Relaxed structures: P42/mnm RuO2(100) on P-3m1 PtSe2(0001)

4 cells of RuO2(100) on 5 of PtSe2(0001), with [001] along [1-100]; the film is strained by +4.3% and +3.9% in the plane and −6.0% along its normal. The learned potential PET-MAD placed the film on the substrate, for up to three pairs of terminations. DFT then relaxed up to 6 Å on each side of the interface, with the rest of the substrate held and the rest of the film rigid, and the same atoms of each slab alone.

The interface (48 O, 15 Pt, 24 Ru and 30 Se atoms), relaxed in r2SCAN+rVV10:
117
Lattice="0 6.461 0 -9.3257 -3.2305 0 0 0 40.96" pbc="T T F"
Se -7.455 -2.155 6.674
Se -9.32 1.076 6.674
Se -5.59 1.076 6.674
Se -1.86 1.076 6.674
Se -3.725 4.306 6.674
Pt -7.455 -0.001 7.979
Pt -3.725 -0.001 7.979
Pt -9.32 3.23 7.979
Pt -5.59 3.229 7.979
Pt -1.86 3.23 7.979
Se -9.323 -1.078 9.265
Se -5.593 -1.078 9.265
Se -7.458 2.153 9.265
Se -3.728 2.153 9.265
Se -1.863 5.383 9.265
Se -7.461 -2.154 11.965
Se -5.595 1.077 11.965
Se -1.865 1.077 11.965
Se -3.73 4.307 11.965
Se 0 4.307 11.965
Pt -7.461 0 13.268
Pt -3.73 0 13.268
Pt 0 0 13.268
Pt -5.595 3.231 13.268
Pt -1.865 3.231 13.268
Se -5.595 -1.077 14.57
Se -7.461 2.154 14.57
Se -3.73 2.154 14.57
Se 0 2.154 14.57
Se -1.865 5.384 14.57
Se -5.612 1.099 17.207
Se -7.458 -2.145 17.26
Se -1.837 1.107 17.254
Se -3.712 4.306 17.263
Se -0.026 4.334 17.276
Pt -7.456 0.028 18.527
Pt -3.732 0.023 18.497
Pt -5.594 3.243 18.538
Pt -9.324 -3.216 18.57
Pt -1.866 3.254 18.585
Se -5.575 -1.062 19.77
Se -1.922 5.412 19.828
Se -9.265 -1.06 19.874
Se -7.471 2.164 19.874
Se -3.743 2.161 19.884
O -5.704 0.624 21.979
O -1.078 0.562 21.995
O -5.727 3.802 22.019
O -1.05 3.878 21.993
Ru -5.057 2.215 22.825
Ru -0.411 2.219 22.768
Ru -5.074 -1.012 22.878
Ru -0.408 5.452 22.903
O -8.727 -2.609 23.611
O -8.726 0.591 23.615
O -4.063 0.6 23.627
O -4.064 3.841 23.635
O -6.475 -1.007 24.114
O -6.459 2.221 24.103
O -1.792 2.223 24.096
O -1.805 5.453 24.13
Ru -7.315 0.606 24.934
Ru -2.645 0.613 24.939
Ru -7.316 3.836 24.933
Ru -2.646 3.829 24.939
O -8.173 -1.01 25.79
O -3.508 -1.008 25.794
O -8.181 2.221 25.78
O -3.509 2.221 25.788
O -5.839 0.606 26.189
O -1.172 0.61 26.193
O -5.839 3.834 26.188
O -1.173 3.831 26.193
Ru -4.998 -1.008 27.045
Ru -4.996 2.222 27.046
Ru -0.332 2.222 27.047
Ru -0.333 5.453 27.048
O -8.815 -2.625 27.9
O -8.815 0.605 27.9
O -4.152 0.605 27.9
O -4.152 3.836 27.9
O -6.486 -1.007 28.269
O -6.486 2.224 28.269
O -1.823 2.224 28.269
O -1.823 5.454 28.269
Ru -7.32 0.597 29.136
Ru -2.657 0.597 29.136
Ru -7.32 3.827 29.136
Ru -2.657 3.827 29.136
O -8.156 -1.017 29.998
O -3.493 -1.017 29.998
O -8.156 2.214 29.998
O -3.493 2.214 29.998
O -5.825 0.601 30.383
O -1.162 0.601 30.383
O -5.825 3.831 30.383
O -1.162 3.831 30.383
Ru -4.985 -1.015 31.241
Ru -4.985 2.216 31.241
Ru -0.322 2.216 31.241
Ru -0.322 5.446 31.241
O -8.821 -2.631 32.116
O -8.821 0.599 32.116
O -4.158 0.599 32.116
O -4.158 3.83 32.116
O -6.433 -1.017 32.516
O -6.433 2.213 32.516
O -1.77 2.213 32.516
O -1.77 5.444 32.516
Ru -7.403 0.593 33.355
Ru -2.741 0.593 33.355
Ru -7.403 3.823 33.355
Ru -2.741 3.823 33.355
O -7.936 -1.021 34.26
O -3.273 -1.021 34.26
O -7.936 2.209 34.26
O -3.273 2.209 34.26

The strained slab of P42/mnm RuO2(100) alone (48 O and 24 Ru atoms), relaxed in r2SCAN+rVV10:
72
Lattice="0 6.461 0 -9.3257 -3.2305 0 0 0 25.6" pbc="T T F"
O -5.606 0.608 6.64
O -0.944 0.608 6.64
O -5.606 3.838 6.64
O -0.943 3.838 6.641
Ru -5.071 -1.004 7.545
Ru -5.071 2.226 7.545
Ru -0.408 2.226 7.545
Ru -0.408 5.457 7.545
O -8.746 -2.619 8.373
O -8.747 0.611 8.372
O -4.084 0.611 8.372
O -4.084 3.841 8.372
O -6.49 -1.004 8.788
O -6.49 2.226 8.788
O -1.827 2.226 8.788
O -1.827 5.457 8.788
Ru -7.315 0.61 9.651
Ru -2.652 0.61 9.652
Ru -7.314 3.841 9.652
Ru -2.652 3.841 9.651
O -8.163 -1.004 10.514
O -3.5 -1.004 10.514
O -8.163 2.227 10.514
O -3.5 2.227 10.514
O -5.832 0.611 10.892
O -1.169 0.611 10.892
O -5.831 3.841 10.892
O -1.169 3.841 10.892
Ru -4.995 -1.002 11.758
Ru -4.995 2.228 11.758
Ru -0.333 2.228 11.758
Ru -0.333 5.459 11.758
O -8.814 -2.619 12.613
O -8.814 0.611 12.613
O -4.151 0.611 12.613
O -4.151 3.842 12.613
O -6.485 -1 12.982
O -6.485 2.23 12.982
O -1.822 2.23 12.982
O -1.822 5.461 12.982
Ru -7.319 0.603 13.849
Ru -2.656 0.603 13.849
Ru -7.319 3.834 13.849
Ru -2.656 3.834 13.849
O -8.155 -1.01 14.711
O -3.492 -1.01 14.711
O -8.155 2.22 14.711
O -3.492 2.22 14.711
O -5.824 0.607 15.096
O -1.161 0.607 15.096
O -5.824 3.837 15.096
O -1.161 3.837 15.096
Ru -4.984 -1.009 15.954
Ru -4.984 2.222 15.954
Ru -0.321 2.222 15.954
Ru -0.321 5.452 15.954
O -8.82 -2.625 16.829
O -8.82 0.605 16.829
O -4.157 0.605 16.829
O -4.157 3.836 16.829
O -6.433 -1.011 17.229
O -6.433 2.219 17.229
O -1.77 2.219 17.229
O -1.77 5.45 17.229
Ru -7.403 0.599 18.068
Ru -2.74 0.599 18.068
Ru -7.403 3.83 18.068
Ru -2.74 3.83 18.068
O -7.935 -1.015 18.973
O -3.272 -1.015 18.973
O -7.935 2.216 18.973
O -3.272 2.216 18.973
